Relaxed surfaces of Ti13N12Pt2 (P-3m1)

Miller indices refer to the conventional cell with roughly a = 3.0 Å, c = 35.7 Å. A slab's termination, or an adsorbate's site, needn't be the most stable one. Unless it was free, the lattice is the bulk crystal's, which may come from another functional.

A (0001) slab with F added as an adsorbate (FN36Pt6Ti39), relaxed in r2SCAN with the first 72 atoms held:
82
Lattice="0 5.1641 0 -4.4722 2.582 0 0 0 48.0748" pbc="T T F"
Pt -1.491 0.861 6.147
Pt -2.981 3.443 6.147
Pt 0 3.443 6.147
Ti 0 0 8.143
Ti -1.491 2.582 8.143
Ti -2.981 5.164 8.143
N -2.981 1.721 9.289
N 0 1.721 9.289
N -1.491 4.303 9.289
Ti -1.491 0.861 10.511
Ti -2.981 3.443 10.511
Ti 0 3.443 10.511
N 0 0 11.762
N -1.491 2.582 11.762
N -2.981 5.164 11.762
Ti -2.981 1.721 13.002
Ti 0 1.721 13.002
Ti -1.491 4.303 13.002
N -1.491 0.861 14.209
N -2.981 3.443 14.209
N 0 3.443 14.209
Ti 0 0 15.427
Ti -1.491 2.582 15.427
Ti -2.981 5.164 15.427
N -2.981 1.721 16.663
N 0 1.721 16.663
N -1.491 4.303 16.663
Ti -1.491 0.861 17.894
Ti -2.981 3.443 17.894
Ti 0 3.443 17.894
N 0 0 19.11
N -1.491 2.582 19.11
N -2.981 5.164 19.11
Ti -2.981 1.721 20.332
Ti 0 1.721 20.332
Ti -1.491 4.303 20.332
N -1.491 0.861 21.562
N -2.981 3.443 21.562
N 0 3.443 21.562
Ti 0 0 22.787
Ti -1.491 2.582 22.787
Ti -2.981 5.164 22.787
N -2.981 1.721 24.013
N 0 1.721 24.013
N -1.491 4.303 24.013
Ti -1.491 0.861 25.243
Ti -2.981 3.443 25.243
Ti 0 3.443 25.243
N 0 0 26.465
N -1.491 2.582 26.465
N -2.981 5.164 26.465
Ti -2.981 1.721 27.681
Ti 0 1.721 27.681
Ti -1.491 4.303 27.681
N -1.491 0.861 28.912
N -2.981 3.443 28.912
N 0 3.443 28.912
Ti 0 0 30.148
Ti -1.491 2.582 30.148
Ti -2.981 5.164 30.148
N -2.981 1.721 31.366
N 0 1.721 31.366
N -1.491 4.303 31.366
Ti -1.491 0.861 32.573
Ti -2.981 3.443 32.573
Ti 0 3.443 32.573
N 0 0 33.813
N -1.491 2.582 33.813
N -2.981 5.164 33.813
Ti -2.981 1.721 35.064
Ti 0 1.721 35.064
Ti -1.491 4.303 35.064
N -2.981 3.442 36.284
N 0 3.444 36.284
N -1.492 6.024 36.284
Ti -0.001 0.032 37.433
Ti -1.463 2.565 37.433
Ti -3.01 5.148 37.431
Pt -2.98 1.72 39.426
Pt -4.465 4.307 39.419
Pt -1.491 4.305 39.426
F -4.442 4.321 41.413

A (0001) slab with F added as an adsorbate (FN36Pt6Ti39), relaxed in r2SCAN with the first 72 atoms held:
82
Lattice="0 5.1641 0 -4.4722 2.582 0 0 0 48.0748" pbc="T T F"
Pt -1.491 0.861 6.147
Pt -2.981 3.443 6.147
Pt 0 3.443 6.147
Ti 0 0 8.143
Ti -1.491 2.582 8.143
Ti -2.981 5.164 8.143
N -2.981 1.721 9.289
N 0 1.721 9.289
N -1.491 4.303 9.289
Ti -1.491 0.861 10.511
Ti -2.981 3.443 10.511
Ti 0 3.443 10.511
N 0 0 11.762
N -1.491 2.582 11.762
N -2.981 5.164 11.762
Ti -2.981 1.721 13.002
Ti 0 1.721 13.002
Ti -1.491 4.303 13.002
N -1.491 0.861 14.209
N -2.981 3.443 14.209
N 0 3.443 14.209
Ti 0 0 15.427
Ti -1.491 2.582 15.427
Ti -2.981 5.164 15.427
N -2.981 1.721 16.663
N 0 1.721 16.663
N -1.491 4.303 16.663
Ti -1.491 0.861 17.894
Ti -2.981 3.443 17.894
Ti 0 3.443 17.894
N 0 0 19.11
N -1.491 2.582 19.11
N -2.981 5.164 19.11
Ti -2.981 1.721 20.332
Ti 0 1.721 20.332
Ti -1.491 4.303 20.332
N -1.491 0.861 21.562
N -2.981 3.443 21.562
N 0 3.443 21.562
Ti 0 0 22.787
Ti -1.491 2.582 22.787
Ti -2.981 5.164 22.787
N -2.981 1.721 24.013
N 0 1.721 24.013
N -1.491 4.303 24.013
Ti -1.491 0.861 25.243
Ti -2.981 3.443 25.243
Ti 0 3.443 25.243
N 0 0 26.465
N -1.491 2.582 26.465
N -2.981 5.164 26.465
Ti -2.981 1.721 27.681
Ti 0 1.721 27.681
Ti -1.491 4.303 27.681
N -1.491 0.861 28.912
N -2.981 3.443 28.912
N 0 3.443 28.912
Ti 0 0 30.148
Ti -1.491 2.582 30.148
Ti -2.981 5.164 30.148
N -2.981 1.721 31.366
N 0 1.721 31.366
N -1.491 4.303 31.366
Ti -1.491 0.861 32.573
Ti -2.981 3.443 32.573
Ti 0 3.443 32.573
N 0 0 33.813
N -1.491 2.582 33.813
N -2.981 5.164 33.813
Ti -2.981 1.721 35.064
Ti 0 1.721 35.064
Ti -1.491 4.303 35.064
N -1.491 0.861 36.283
N -2.981 3.444 36.281
N -0.001 3.443 36.281
Ti -4.453 2.574 37.429
Ti -1.493 2.592 37.424
Ti -2.998 5.161 37.428
Pt -2.931 1.693 39.414
Pt -0.033 1.699 39.414
Pt -1.488 4.324 39.41
F -1.53 0.958 41.131
